Relaxed structures from a DFT study of Rh(CH2CHCH2)3 adsorbed on Rh(111) precovered with 12.7 H per nm²

They can include metastable forms and reference structures, such as a clean host or a free molecule. Learned potentials proposed many of the starting structures, and made any amorphous part.

A slab (C9H35Rh101), relaxed in rev-vdW-DF2 with the first 50 atoms held:
145
Lattice="13.4753 0 0 -6.7377 11.67 0 0 0 27.5" pbc="T T F"
Rh 0 1.556 6
Rh 2.695 1.556 6
Rh 5.39 1.556 6
Rh 8.085 1.556 6
Rh 10.78 1.556 6
Rh -1.347 3.89 6
Rh 1.348 3.89 6
Rh 4.043 3.89 6
Rh 6.738 3.89 6
Rh 9.433 3.89 6
Rh -2.695 6.224 6
Rh 0 6.224 6
Rh 2.695 6.224 6
Rh 5.39 6.224 6
Rh 8.085 6.224 6
Rh -4.043 8.558 6
Rh -1.347 8.558 6
Rh 1.348 8.558 6
Rh 4.043 8.558 6
Rh 6.738 8.558 6
Rh -5.39 10.892 6
Rh -2.695 10.892 6
Rh 0 10.892 6
Rh 2.695 10.892 6
Rh 5.39 10.892 6
Rh 1.348 0.778 8.2
Rh 4.043 0.778 8.2
Rh 6.738 0.778 8.2
Rh 9.433 0.778 8.2
Rh 12.128 0.778 8.2
Rh 0 3.112 8.2
Rh 2.695 3.112 8.2
Rh 5.39 3.112 8.2
Rh 8.085 3.112 8.2
Rh 10.78 3.112 8.2
Rh -1.347 5.446 8.2
Rh 1.348 5.446 8.2
Rh 4.043 5.446 8.2
Rh 6.738 5.446 8.2
Rh 9.433 5.446 8.2
Rh -2.695 7.78 8.2
Rh 0 7.78 8.2
Rh 2.695 7.78 8.2
Rh 5.39 7.78 8.2
Rh 8.085 7.78 8.2
Rh -4.043 10.114 8.2
Rh -1.347 10.114 8.2
Rh 1.348 10.114 8.2
Rh 4.043 10.114 8.2
Rh 6.738 10.114 8.2
Rh -0.003 0.002 10.374
Rh 2.691 0.003 10.367
Rh 5.39 0.003 10.359
Rh 8.087 0.001 10.368
Rh 10.78 0.002 10.375
Rh 1.347 2.334 10.372
Rh 4.041 2.336 10.373
Rh 6.737 2.335 10.372
Rh 9.433 2.333 10.37
Rh 12.126 2.331 10.368
Rh -2.697 4.675 10.373
Rh 0.001 4.667 10.358
Rh 2.696 4.669 10.375
Rh 5.388 4.669 10.373
Rh 8.083 4.669 10.362
Rh -4.041 7.002 10.362
Rh -1.351 7.008 10.368
Rh 1.352 7.005 10.357
Rh 4.044 7.004 10.373
Rh 6.734 7.005 10.369
Rh -2.691 9.332 10.371
Rh -0.009 9.332 10.381
Rh 2.699 9.34 10.367
Rh 5.388 9.339 10.374
Rh 8.079 9.34 10.364
Rh -0.017 6.235 12.511
Rh -4.036 8.551 12.532
Rh -2.683 10.881 12.548
Rh 5.383 1.547 12.6
Rh -0.01 1.567 12.604
Rh 2.688 1.561 12.603
Rh 8.079 1.562 12.602
Rh 10.77 1.57 12.607
Rh -1.362 3.926 12.558
Rh 1.325 3.903 12.606
Rh 4.036 3.896 12.597
Rh 6.744 3.904 12.599
Rh 9.434 3.932 12.565
Rh -2.694 6.233 12.585
Rh 2.675 6.239 12.608
Rh 5.385 6.231 12.604
Rh 8.11 6.222 12.56
Rh 1.319 8.556 12.556
Rh 4.032 8.564 12.605
Rh 6.731 8.562 12.608
Rh -5.397 10.899 12.606
Rh -0.028 10.88 12.556
Rh 2.683 10.899 12.606
Rh 5.383 10.899 12.605
Rh -1.348 8.553 12.664
H 8.105 7.768 13.547
H -4.036 10.101 13.534
H 1.337 0.784 13.583
H 4.048 0.763 13.566
H 6.716 0.769 13.566
H 9.421 0.788 13.584
H 12.115 0.792 13.582
H -0.026 3.147 13.572
H 2.681 3.119 13.574
H 5.387 3.114 13.565
H 8.087 3.138 13.565
H 10.77 3.165 13.559
H 1.321 5.458 13.565
H 4.031 5.455 13.575
H 6.759 5.452 13.567
H 2.653 7.786 13.575
H 5.381 7.789 13.585
H 1.309 10.099 13.553
H 4.027 10.122 13.583
H 6.735 10.118 13.586
C -2.483 6.494 14.769
H -0.378 7.001 14.832
C -1.382 7.443 14.773
H -3.51 6.84 14.916
C -1.458 8.867 14.948
H -2.39 9.429 14.922
H -2.254 5.469 15.072
H -0.547 9.428 15.162
H 8.726 7.934 16.171
H -4.236 9.69 16.405
C -4.161 8.655 16.745
H 0.63 7.897 16.777
H -0.195 5.545 16.886
Rh -2.121 7.711 16.902
C -0.089 7.602 17.548
C -0.564 6.28 17.605
H 9.43 6.207 17.951
C -3.79 8.374 18.071
H -0.516 9.649 18.154
C -0.77 8.599 18.311
C -3.491 7.027 18.419
H -0.983 5.875 18.526
H -3.542 9.188 18.756
H -1.133 8.353 19.313
H -3.097 6.812 19.415

A slab (C9H35Rh101), relaxed in rev-vdW-DF2 with the first 50 atoms held:
145
Lattice="13.4753 0 0 -6.7377 11.67 0 0 0 27.5" pbc="T T F"
Rh 0 1.556 6
Rh 2.695 1.556 6
Rh 5.39 1.556 6
Rh 8.085 1.556 6
Rh 10.78 1.556 6
Rh -1.347 3.89 6
Rh 1.348 3.89 6
Rh 4.043 3.89 6
Rh 6.738 3.89 6
Rh 9.433 3.89 6
Rh -2.695 6.224 6
Rh 0 6.224 6
Rh 2.695 6.224 6
Rh 5.39 6.224 6
Rh 8.085 6.224 6
Rh -4.043 8.558 6
Rh -1.347 8.558 6
Rh 1.348 8.558 6
Rh 4.043 8.558 6
Rh 6.738 8.558 6
Rh -5.39 10.892 6
Rh -2.695 10.892 6
Rh 0 10.892 6
Rh 2.695 10.892 6
Rh 5.39 10.892 6
Rh 1.348 0.778 8.2
Rh 4.043 0.778 8.2
Rh 6.738 0.778 8.2
Rh 9.433 0.778 8.2
Rh 12.128 0.778 8.2
Rh 0 3.112 8.2
Rh 2.695 3.112 8.2
Rh 5.39 3.112 8.2
Rh 8.085 3.112 8.2
Rh 10.78 3.112 8.2
Rh -1.347 5.446 8.2
Rh 1.348 5.446 8.2
Rh 4.043 5.446 8.2
Rh 6.738 5.446 8.2
Rh 9.433 5.446 8.2
Rh -2.695 7.78 8.2
Rh 0 7.78 8.2
Rh 2.695 7.78 8.2
Rh 5.39 7.78 8.2
Rh 8.085 7.78 8.2
Rh -4.043 10.114 8.2
Rh -1.347 10.114 8.2
Rh 1.348 10.114 8.2
Rh 4.043 10.114 8.2
Rh 6.738 10.114 8.2
Rh 2.691 0.002 10.368
Rh 5.39 0.003 10.359
Rh 8.087 0.001 10.368
Rh 10.78 0.001 10.375
Rh 13.473 0.002 10.374
Rh 1.347 2.333 10.372
Rh 4.041 2.336 10.373
Rh 6.737 2.335 10.372
Rh 9.433 2.333 10.37
Rh 12.126 2.33 10.367
Rh -2.698 4.674 10.372
Rh 0.001 4.666 10.358
Rh 2.696 4.668 10.375
Rh 5.388 4.669 10.373
Rh 8.083 4.668 10.362
Rh -4.041 7.002 10.362
Rh -1.351 7.007 10.367
Rh 1.352 7.005 10.356
Rh 4.044 7.003 10.373
Rh 6.734 7.005 10.369
Rh -2.691 9.332 10.371
Rh -0.009 9.332 10.381
Rh 2.699 9.34 10.367
Rh 5.388 9.338 10.375
Rh 8.079 9.34 10.364
Rh -0.017 6.234 12.51
Rh -4.036 8.55 12.534
Rh -2.683 10.88 12.549
Rh 5.383 1.547 12.6
Rh -0.01 1.566 12.604
Rh 2.688 1.56 12.603
Rh 8.079 1.561 12.602
Rh 10.77 1.569 12.606
Rh -1.362 3.924 12.557
Rh 1.325 3.902 12.606
Rh 4.036 3.896 12.597
Rh 6.744 3.903 12.599
Rh 9.433 3.931 12.564
Rh -2.695 6.231 12.582
Rh 2.675 6.238 12.608
Rh 5.385 6.23 12.604
Rh 8.109 6.221 12.56
Rh 1.319 8.556 12.556
Rh 4.032 8.563 12.605
Rh 6.731 8.562 12.608
Rh -5.396 10.897 12.607
Rh -0.028 10.879 12.557
Rh 2.683 10.898 12.606
Rh 5.383 10.898 12.605
Rh -1.349 8.553 12.662
H 8.106 7.768 13.549
H -4.034 10.1 13.536
H 1.337 0.784 13.584
H 4.048 0.763 13.566
H 6.716 0.769 13.566
H 9.421 0.787 13.584
H 12.115 0.791 13.582
H -0.026 3.146 13.572
H 2.681 3.119 13.574
H 5.387 3.114 13.565
H 8.087 3.137 13.565
H 10.771 3.164 13.559
H 1.322 5.457 13.565
H 4.031 5.455 13.575
H 6.759 5.452 13.567
H 2.652 7.785 13.575
H 5.38 7.788 13.585
H 1.308 10.098 13.553
H 4.027 10.121 13.583
H 6.735 10.117 13.587
C -2.485 6.481 14.766
H -0.376 6.98 14.797
C -1.38 7.425 14.761
H -3.507 6.832 14.929
C -1.454 8.847 14.955
H -2.39 9.402 14.952
H -2.258 5.452 15.056
H -0.543 9.411 15.159
H 8.787 7.891 16.27
H -4.166 9.637 16.555
H 0.703 7.845 16.698
H -0.109 5.488 16.766
Rh -2.042 7.645 16.912
C -4.083 8.59 16.852
C -0.457 6.2 17.518
C 0.011 7.525 17.484
H 9.549 6.099 17.966
C -3.674 8.261 18.156
H -0.399 9.552 18.164
C -0.647 8.497 18.299
H -0.843 5.766 18.441
C -3.363 6.903 18.448
H -3.407 9.05 18.863
H -0.975 8.221 19.305
H -2.938 6.653 19.422

A slab (C9H35Rh101), relaxed in rev-vdW-DF2 with the first 50 atoms held:
145
Lattice="13.4753 0 0 -6.7377 11.67 0 0 0 27.5" pbc="T T F"
Rh 0 1.556 6
Rh 2.695 1.556 6
Rh 5.39 1.556 6
Rh 8.085 1.556 6
Rh 10.78 1.556 6
Rh -1.347 3.89 6
Rh 1.348 3.89 6
Rh 4.043 3.89 6
Rh 6.738 3.89 6
Rh 9.433 3.89 6
Rh -2.695 6.224 6
Rh 0 6.224 6
Rh 2.695 6.224 6
Rh 5.39 6.224 6
Rh 8.085 6.224 6
Rh -4.043 8.558 6
Rh -1.347 8.558 6
Rh 1.348 8.558 6
Rh 4.043 8.558 6
Rh 6.738 8.558 6
Rh -5.39 10.892 6
Rh -2.695 10.892 6
Rh 0 10.892 6
Rh 2.695 10.892 6
Rh 5.39 10.892 6
Rh 1.348 0.778 8.2
Rh 4.043 0.778 8.2
Rh 6.738 0.778 8.2
Rh 9.433 0.778 8.2
Rh 12.128 0.778 8.2
Rh 0 3.112 8.2
Rh 2.695 3.112 8.2
Rh 5.39 3.112 8.2
Rh 8.085 3.112 8.2
Rh 10.78 3.112 8.2
Rh -1.347 5.446 8.2
Rh 1.348 5.446 8.2
Rh 4.043 5.446 8.2
Rh 6.738 5.446 8.2
Rh 9.433 5.446 8.2
Rh -2.695 7.78 8.2
Rh 0 7.78 8.2
Rh 2.695 7.78 8.2
Rh 5.39 7.78 8.2
Rh 8.085 7.78 8.2
Rh -4.043 10.114 8.2
Rh -1.347 10.114 8.2
Rh 1.348 10.114 8.2
Rh 4.043 10.114 8.2
Rh 6.738 10.114 8.2
Rh 2.695 0.009 10.375
Rh 5.39 0 10.361
Rh 8.084 0.001 10.373
Rh 10.777 0 10.373
Rh 1.353 2.339 10.374
Rh 4.04 2.333 10.364
Rh 6.737 2.336 10.37
Rh 9.429 2.335 10.374
Rh 12.125 2.336 10.356
Rh 0.01 4.663 10.382
Rh 2.693 4.668 10.365
Rh 5.385 4.665 10.377
Rh 8.084 4.67 10.372
Rh 10.775 4.671 10.368
Rh -1.352 7.003 10.369
Rh 1.346 7.005 10.358
Rh 4.045 7.003 10.367
Rh 6.738 7.003 10.372
Rh 9.431 7.003 10.373
Rh -2.698 9.334 10.37
Rh -0.002 9.337 10.372
Rh 2.693 9.337 10.372
Rh 5.389 9.335 10.372
Rh 8.085 9.332 10.369
Rh 6.737 11.668 10.355
Rh 0.005 1.567 12.514
Rh 2.664 1.546 12.615
Rh 5.347 1.548 12.561
Rh 8.073 1.56 12.604
Rh 10.786 1.57 12.608
Rh -1.338 3.883 12.553
Rh 1.319 3.881 12.624
Rh 4.014 3.882 12.556
Rh 6.726 3.891 12.607
Rh 9.425 3.896 12.603
Rh -2.7 6.23 12.607
Rh 0.012 6.212 12.559
Rh 2.658 6.213 12.552
Rh 5.379 6.232 12.605
Rh 8.076 6.229 12.603
Rh 1.335 8.55 12.601
Rh -4.05 8.569 12.607
Rh -1.361 8.561 12.605
Rh 4.032 8.563 12.602
Rh 6.729 8.565 12.603
Rh -5.396 10.925 12.557
Rh -2.713 10.931 12.565
Rh -0.024 10.903 12.599
Rh 2.685 10.898 12.596
Rh 5.395 10.906 12.604
H 5.369 3.092 13.549
H 4.008 5.465 13.529
H 6.698 0.778 13.568
H 9.425 0.786 13.574
H 12.151 0.8 13.568
H 8.072 3.119 13.584
H 10.794 3.12 13.572
H -1.322 5.432 13.552
H 6.714 5.447 13.584
H 9.427 5.451 13.582
H -2.707 7.788 13.588
H -0.001 7.765 13.57
H 2.669 7.764 13.564
H 5.375 7.785 13.585
H 8.075 7.794 13.581
H -1.371 10.139 13.567
H 1.33 10.117 13.566
H 4.033 10.123 13.573
H 6.741 10.142 13.569
H -4.054 10.162 13.557
C 2.508 1.645 14.733
C 2.382 3.083 14.819
H 3.323 3.663 14.781
C 1.145 3.806 14.879
H 1.106 4.902 14.902
H 1.634 1.06 15.043
H 0.204 3.271 15.025
H 3.459 1.235 15.096
H 2.787 6.492 15.741
H 4.212 5.414 16.21
C 3.222 5.808 16.473
H 0.253 1.956 16.835
Rh 2.145 3.964 17.005
H 2.511 1.164 17.555
C 0.78 2.457 17.649
H -0.545 4.186 17.684
C 2.808 5.827 17.818
C 2.05 2.014 18.061
C 0.343 3.73 18.128
H 2.005 6.494 18.141
H 4.268 4.367 18.528
C 3.258 4.769 18.656
H 2.424 2.236 19.061
H 0.556 4.027 19.158
H 2.848 4.676 19.665

A slab (C9H35Rh101), relaxed in rev-vdW-DF2 with the first 50 atoms held:
145
Lattice="13.4753 0 0 -6.7377 11.67 0 0 0 27.5" pbc="T T F"
Rh 0 1.556 6
Rh 2.695 1.556 6
Rh 5.39 1.556 6
Rh 8.085 1.556 6
Rh 10.78 1.556 6
Rh -1.347 3.89 6
Rh 1.348 3.89 6
Rh 4.043 3.89 6
Rh 6.738 3.89 6
Rh 9.433 3.89 6
Rh -2.695 6.224 6
Rh 0 6.224 6
Rh 2.695 6.224 6
Rh 5.39 6.224 6
Rh 8.085 6.224 6
Rh -4.043 8.558 6
Rh -1.347 8.558 6
Rh 1.348 8.558 6
Rh 4.043 8.558 6
Rh 6.738 8.558 6
Rh -5.39 10.892 6
Rh -2.695 10.892 6
Rh 0 10.892 6
Rh 2.695 10.892 6
Rh 5.39 10.892 6
Rh 1.348 0.778 8.2
Rh 4.043 0.778 8.2
Rh 6.738 0.778 8.2
Rh 9.433 0.778 8.2
Rh 12.128 0.778 8.2
Rh 0 3.112 8.2
Rh 2.695 3.112 8.2
Rh 5.39 3.112 8.2
Rh 8.085 3.112 8.2
Rh 10.78 3.112 8.2
Rh -1.347 5.446 8.2
Rh 1.348 5.446 8.2
Rh 4.043 5.446 8.2
Rh 6.738 5.446 8.2
Rh 9.433 5.446 8.2
Rh -2.695 7.78 8.2
Rh 0 7.78 8.2
Rh 2.695 7.78 8.2
Rh 5.39 7.78 8.2
Rh 8.085 7.78 8.2
Rh -4.043 10.114 8.2
Rh -1.347 10.114 8.2
Rh 1.348 10.114 8.2
Rh 4.043 10.114 8.2
Rh 6.738 10.114 8.2
Rh -0.002 4.665 10.349
Rh 1.351 7.006 10.346
Rh -0.001 0.001 10.374
Rh 2.691 0.001 10.368
Rh 5.389 0.003 10.359
Rh 8.088 0.002 10.366
Rh 10.782 0.002 10.373
Rh 1.347 2.33 10.369
Rh 4.043 2.335 10.373
Rh 6.738 2.336 10.371
Rh 9.432 2.332 10.367
Rh 12.126 2.331 10.368
Rh -2.7 4.676 10.382
Rh 2.699 4.667 10.365
Rh 5.391 4.669 10.372
Rh 8.086 4.67 10.371
Rh -4.039 7 10.377
Rh -1.357 7.01 10.37
Rh 4.048 7.005 10.369
Rh 6.735 7.004 10.369
Rh -2.692 9.33 10.375
Rh -0.008 9.335 10.375
Rh 2.702 9.342 10.363
Rh 5.391 9.338 10.375
Rh 8.082 9.338 10.369
Rh 0.008 6.215 12.483
Rh 1.326 8.544 12.544
Rh -4.032 8.562 12.548
Rh -0.023 10.882 12.548
Rh 5.381 1.548 12.601
Rh -0.005 1.57 12.608
Rh 2.686 1.563 12.605
Rh 8.078 1.558 12.601
Rh 10.775 1.567 12.601
Rh -1.337 3.927 12.56
Rh 1.328 3.933 12.571
Rh 4.019 3.904 12.597
Rh 6.727 3.895 12.598
Rh 9.436 3.894 12.586
Rh 2.649 6.224 12.571
Rh 5.376 6.23 12.603
Rh 8.082 6.236 12.589
Rh 4.029 8.559 12.607
Rh 6.731 8.563 12.605
Rh -5.396 10.902 12.608
Rh -2.682 10.883 12.551
Rh 2.686 10.896 12.605
Rh 5.382 10.898 12.605
Rh -2.659 6.251 12.656
Rh -1.342 8.562 12.666
H 9.386 5.417 13.528
H -4.03 10.106 13.548
H 1.319 10.092 13.54
H 1.337 0.787 13.587
H 4.048 0.77 13.568
H 6.716 0.765 13.566
H 9.421 0.785 13.581
H 12.119 0.791 13.58
H 2.67 3.14 13.565
H 5.375 3.115 13.567
H 8.075 3.116 13.57
H -0.008 3.172 13.571
H 10.786 3.153 13.562
H 4 5.454 13.567
H 6.727 5.451 13.573
H 2.632 7.763 13.567
H 5.378 7.788 13.583
H 8.104 7.779 13.567
H 4.026 10.117 13.583
H 6.732 10.121 13.585
H -0.193 7.121 14.679
C -1.212 7.533 14.734
C -2.293 6.567 14.809
C -1.343 8.949 14.959
H -2.313 9.436 15.03
H -2.027 5.55 15.116
H -3.28 6.923 15.109
H -0.461 9.581 15.062
H 1.165 8.075 16.205
H 0.513 5.684 16.496
H -4.184 7.762 16.847
Rh -1.477 7.747 16.974
H -3.768 9.557 16.973
C 0.658 7.75 17.12
C 0.283 6.406 17.285
C -3.544 8.534 17.281
H 0.268 9.778 17.81
C 0.117 8.717 18.023
H 0.112 5.988 18.277
H -2.99 6.114 18.421
C -2.878 8.295 18.496
C -2.412 6.977 18.762
H 0.01 8.466 19.082
H -2.545 9.132 19.114
H -1.791 6.801 19.643

A slab (C9H35Rh101), relaxed in rev-vdW-DF2 with the first 50 atoms held:
145
Lattice="13.4753 0 0 -6.7377 11.67 0 0 0 27.5" pbc="T T F"
Rh 0 1.556 6
Rh 2.695 1.556 6
Rh 5.39 1.556 6
Rh 8.085 1.556 6
Rh 10.78 1.556 6
Rh -1.347 3.89 6
Rh 1.348 3.89 6
Rh 4.043 3.89 6
Rh 6.738 3.89 6
Rh 9.433 3.89 6
Rh -2.695 6.224 6
Rh 0 6.224 6
Rh 2.695 6.224 6
Rh 5.39 6.224 6
Rh 8.085 6.224 6
Rh -4.043 8.558 6
Rh -1.347 8.558 6
Rh 1.348 8.558 6
Rh 4.043 8.558 6
Rh 6.738 8.558 6
Rh -5.39 10.892 6
Rh -2.695 10.892 6
Rh 0 10.892 6
Rh 2.695 10.892 6
Rh 5.39 10.892 6
Rh 1.348 0.778 8.2
Rh 4.043 0.778 8.2
Rh 6.738 0.778 8.2
Rh 9.433 0.778 8.2
Rh 12.128 0.778 8.2
Rh 0 3.112 8.2
Rh 2.695 3.112 8.2
Rh 5.39 3.112 8.2
Rh 8.085 3.112 8.2
Rh 10.78 3.112 8.2
Rh -1.347 5.446 8.2
Rh 1.348 5.446 8.2
Rh 4.043 5.446 8.2
Rh 6.738 5.446 8.2
Rh 9.433 5.446 8.2
Rh -2.695 7.78 8.2
Rh 0 7.78 8.2
Rh 2.695 7.78 8.2
Rh 5.39 7.78 8.2
Rh 8.085 7.78 8.2
Rh -4.043 10.114 8.2
Rh -1.347 10.114 8.2
Rh 1.348 10.114 8.2
Rh 4.043 10.114 8.2
Rh 6.738 10.114 8.2
Rh -0.001 0.002 10.374
Rh 2.692 0.001 10.364
Rh 5.39 0.001 10.365
Rh 8.084 0 10.363
Rh 10.782 0 10.361
Rh -1.346 2.335 10.37
Rh 1.344 2.335 10.372
Rh 4.04 2.335 10.361
Rh 6.74 2.334 10.374
Rh 9.432 2.336 10.365
Rh -2.694 4.668 10.371
Rh -0.001 4.666 10.371
Rh 2.692 4.667 10.365
Rh 5.389 4.668 10.361
Rh 8.085 4.667 10.37
Rh -4.043 7.001 10.365
Rh -1.349 7.001 10.364
Rh 1.346 7.001 10.363
Rh 4.041 7.005 10.365
Rh 6.736 7.002 10.362
Rh -5.392 9.338 10.364
Rh -2.695 9.336 10.369
Rh -0.001 9.335 10.363
Rh 2.696 9.335 10.368
Rh 5.388 9.337 10.371
Rh 2.719 1.545 12.571
Rh 5.353 1.547 12.578
Rh 8.101 1.543 12.583
Rh 10.75 1.544 12.566
Rh -0.003 1.563 12.603
Rh -1.35 3.897 12.603
Rh 1.35 3.9 12.607
Rh 4.037 3.911 12.564
Rh 6.717 3.899 12.604
Rh 9.419 3.886 12.593
Rh -2.703 6.242 12.598
Rh 2.703 6.221 12.562
Rh 5.369 6.22 12.566
Rh -0.005 6.263 12.575
Rh 8.074 6.261 12.573
Rh 1.314 8.545 12.577
Rh 6.757 8.543 12.569
Rh -4.074 8.55 12.576
Rh -1.33 8.55 12.573
Rh 4.032 8.551 12.61
Rh -5.386 10.888 12.597
Rh -2.702 10.922 12.575
Rh -0.009 10.895 12.592
Rh 2.686 10.918 12.565
Rh 5.371 10.896 12.599
H 1.357 0.777 13.564
H 6.7 0.77 13.552
H 12.11 0.775 13.561
H -0.005 3.12 13.583
H 2.707 3.123 13.559
H 5.368 3.123 13.567
H 8.067 3.128 13.552
H 10.768 3.108 13.553
H -1.355 5.468 13.567
H 1.358 5.464 13.56
H 6.714 5.459 13.562
H 9.416 5.475 13.556
H -2.704 7.783 13.563
H 2.683 7.764 13.564
H 5.384 7.769 13.56
H -4.053 10.12 13.565
H -1.346 10.123 13.558
H 1.33 10.119 13.553
H 4.025 10.131 13.571
H 6.737 10.105 13.557
H 9.622 1.111 15.041
H 9.806 3.682 15.711
H 8.218 0.162 15.777
C 8.802 1.084 15.766
H 12.111 1.015 16.047
H 11.73 2.82 16.049
C 8.232 2.281 16.271
C 9.021 3.446 16.432
C 11.764 1.884 16.61
H 7.228 2.244 16.708
H 8.583 4.307 16.942
Rh 9.783 1.74 17.652
C 11.92 1.901 18.013
H 7.735 0.022 18.273
H 11.201 3.926 18.37
H 3.239 10.592 18.365
H 12.336 1.026 18.517
C 8.544 0.481 18.849
C 11.301 2.918 18.774
C 3.089 11.549 18.867
H 7.436 2.307 19.232
C 8.391 1.794 19.36
H 10.501 0.085 19.701
H 11.314 2.847 19.864
H 8.983 2.119 20.216
